Relaxed crystal structures

Pr2MgGe2 (P4/mbm), relaxed in PBE:
{"group": "P4/mbm", "cell": {"a": 7.537, "c": 4.434}, "sites": [["Pr", "4g", 0.179, 0.679, 0], ["Mg", "2b", 0, 0, 0.5], ["Ge", "4h", 0.3796, 0.8796, 0.5]]}

PrMgZn2 (Fm-3m), relaxed in PBE:
{"group": "Fm-3m", "cell": {"a": 7.022}, "sites": [["Pr", "4a", 0, 0, 0], ["Mg", "4b", 0.5, 0.5, 0.5], ["Zn", "8c", 0.25, 0.25, 0.25]]}
